Relaxed structures: P-3m1 Pr2O2S(0001) on Pnma YF3(101)

4 cells of Pr2O2S(0001) on 1 of YF3(101), with [1-100] along [010]; the film is strained by −1.3% and −3.6% in the plane and +2.3% along its normal. The learned potential PET-MAD placed the film on the substrate, for up to three pairs of terminations. DFT then relaxed up to 6 Å on each side of the interface, with the rest of the substrate held and the rest of the film rigid, and the same atoms of each slab alone.

The interface (72 F, 24 O, 24 Pr, 12 S and 24 Y atoms), relaxed in r2SCAN+rVV10:
156
Lattice="6.835 0 0 0 7.7075 0 0 0 56" pbc="T T F"
F 1.708 5.775 6.935
F 1.711 2.042 7.475
F 3.787 0.319 7.698
F 6.468 0.318 7.697
Y 1.709 4.046 8.272
Y 1.708 7.634 8.368
F 3.89 3.416 8.49
F 6.363 3.417 8.489
Y 5.126 1.412 9.044
F 0.333 5.754 9.052
F 3.086 5.755 9.052
Y 5.126 4.994 9.667
F 0.44 1.247 9.885
F 2.978 1.247 9.886
F 5.129 7.212 10.276
F 1.71 3.67 10.461
F 5.128 2.976 10.831
F 1.708 7.031 11.16
F 3.86 5.313 11.498
F 6.392 5.312 11.499
Y 1.708 1.484 11.759
F 3.862 0.91 12.308
F 6.391 0.91 12.308
Y 1.708 5.082 12.274
F 0.431 3.228 12.673
F 2.986 3.228 12.673
Y 5.126 6.762 12.745
Y 5.126 2.603 13.194
F 0.431 6.507 13.517
F 2.986 6.507 13.517
F 5.126 4.795 13.912
F 1.709 1.163 14.063
F 5.126 0.525 14.522
F 1.709 4.601 14.673
F 3.849 2.889 15.068
F 6.404 2.889 15.068
Y 1.709 6.794 15.392
Y 1.709 2.634 15.841
F 3.849 6.168 15.912
F 6.404 6.168 15.912
F 0.431 0.785 16.26
F 2.986 0.785 16.26
Y 5.126 4.319 16.331
Y 5.126 0.159 16.78
F 0.431 4.064 17.104
F 2.986 4.064 17.104
F 5.126 2.352 17.498
F 1.709 6.427 17.649
F 5.126 5.79 18.109
F 1.709 2.158 18.26
F 3.849 0.446 18.654
F 6.404 0.446 18.654
Y 1.709 4.35 18.978
Y 1.709 0.191 19.427
F 3.849 3.725 19.498
F 6.404 3.725 19.498
F 0.431 6.049 19.846
F 2.986 6.049 19.846
Y 5.126 1.875 19.918
Y 5.126 5.423 20.366
F 0.431 1.62 20.69
F 2.986 1.62 20.69
F 5.126 7.616 21.085
F 1.709 3.984 21.236
F 5.126 3.346 21.695
F 1.709 7.422 21.846
F 3.849 5.71 22.241
F 6.404 5.71 22.241
Y 1.709 1.907 22.564
Y 1.686 5.444 23.025
F 3.851 1.302 23.06
F 6.431 1.268 23.058
F 0.441 3.589 23.425
F 2.974 3.611 23.426
Y 5.106 7.148 23.473
Y 5.136 3.006 23.956
F 2.904 6.928 24.189
F 0.368 6.885 24.397
F 5.17 5.172 24.606
F 1.774 1.496 24.974
F 5.177 0.99 25.17
F 1.686 5.017 25.452
F 3.82 3.262 25.8
F 6.447 3.275 25.827
Y 1.788 7.169 26.152
F 4.014 6.667 26.305
Y 1.766 3.057 26.791
Y 5.153 4.756 27.119
F 6.554 6.563 27.06
F 0.508 1.185 27.201
F 2.967 1.064 27.347
Y 5.175 0.657 27.363
F 2.984 4.732 27.667
F 4.97 2.74 27.941
F 0.372 4.279 27.959
F 4.243 6.792 28.681
O 1.958 2.762 29.288
O 5.25 4.735 29.49
O 1.702 6.747 29.477
O 5.478 0.943 29.551
Pr 3.01 0.854 30.102
Pr 6.518 2.892 30.07
Pr 2.981 4.829 30.064
Pr 6.396 6.648 30.255
S 0.782 0.927 32.099
S 4.163 2.839 32.054
S 0.767 4.739 32.102
S 4.129 6.681 32.125
Pr 5.311 0.913 34.048
Pr 1.903 2.829 34.056
Pr 5.305 4.752 34.057
Pr 1.892 6.69 34.068
O 3.053 0.905 34.714
O 6.47 2.832 34.714
O 3.053 4.759 34.714
O 6.47 6.686 34.714
O 5.299 0.907 36.502
O 1.881 2.834 36.502
O 5.299 4.761 36.502
O 1.881 6.688 36.502
Pr 3.039 0.907 37.156
Pr 6.456 2.834 37.156
Pr 3.039 4.761 37.156
Pr 6.456 6.688 37.156
S 0.759 0.906 39.12
S 4.176 2.833 39.12
S 0.759 4.76 39.12
S 4.176 6.687 39.12
Pr 5.313 0.905 41.084
Pr 1.896 2.832 41.084
Pr 5.313 4.759 41.084
Pr 1.896 6.686 41.084
O 3.053 0.905 41.738
O 6.47 2.832 41.738
O 3.053 4.759 41.738
O 6.47 6.686 41.738
O 5.299 0.907 43.527
O 1.881 2.834 43.527
O 5.299 4.761 43.527
O 1.881 6.688 43.527
Pr 3.037 0.905 44.209
Pr 6.455 2.832 44.209
Pr 3.037 4.759 44.209
Pr 6.455 6.686 44.209
S 0.765 0.906 46.207
S 4.182 2.833 46.207
S 0.765 4.759 46.207
S 4.182 6.686 46.207
Pr 5.322 0.902 48.216
Pr 1.904 2.829 48.216
Pr 5.322 4.756 48.216
Pr 1.904 6.683 48.216
O 3.058 0.901 48.849
O 6.476 2.828 48.849
O 3.058 4.754 48.849
O 6.476 6.681 48.849

The strained slab of P-3m1 Pr2O2S(0001) alone (24 O, 24 Pr and 12 S atoms), relaxed in r2SCAN+rVV10:
60
Lattice="6.835 0 0 0 7.7075 0 0 0 33.6" pbc="T T F"
O 5.313 0.925 7.164
O 1.896 2.852 7.164
O 5.313 4.779 7.164
O 1.896 6.705 7.164
Pr 3.049 0.925 7.806
Pr 6.466 2.852 7.806
Pr 3.049 4.779 7.806
Pr 6.466 6.705 7.806
S 0.773 0.925 9.773
S 4.191 2.852 9.773
S 0.773 4.778 9.773
S 4.191 6.705 9.773
Pr 5.334 0.925 11.734
Pr 1.916 2.851 11.734
Pr 5.334 4.778 11.734
Pr 1.916 6.705 11.734
O 3.075 0.924 12.391
O 6.492 2.851 12.391
O 3.075 4.778 12.391
O 6.492 6.705 12.391
O 5.321 0.926 14.18
O 1.903 2.853 14.18
O 5.321 4.78 14.18
O 1.903 6.707 14.18
Pr 3.061 0.926 14.834
Pr 6.478 2.853 14.834
Pr 3.061 4.78 14.834
Pr 6.478 6.707 14.834
S 0.781 0.925 16.797
S 4.198 2.852 16.797
S 0.781 4.779 16.797
S 4.198 6.706 16.797
Pr 5.335 0.924 18.762
Pr 1.918 2.851 18.762
Pr 5.335 4.778 18.762
Pr 1.918 6.705 18.762
O 3.075 0.924 19.415
O 6.492 2.851 19.415
O 3.075 4.778 19.415
O 6.492 6.705 19.415
O 5.321 0.926 21.204
O 1.903 2.853 21.204
O 5.321 4.78 21.204
O 1.903 6.707 21.204
Pr 3.059 0.924 21.886
Pr 6.477 2.851 21.886
Pr 3.059 4.778 21.886
Pr 6.477 6.704 21.886
S 0.787 0.925 23.885
S 4.204 2.851 23.885
S 0.787 4.778 23.885
S 4.204 6.705 23.885
Pr 5.344 0.921 25.893
Pr 1.926 2.848 25.893
Pr 5.344 4.775 25.893
Pr 1.926 6.701 25.893
O 3.08 0.92 26.526
O 6.497 2.846 26.526
O 3.08 4.773 26.526
O 6.497 6.7 26.526
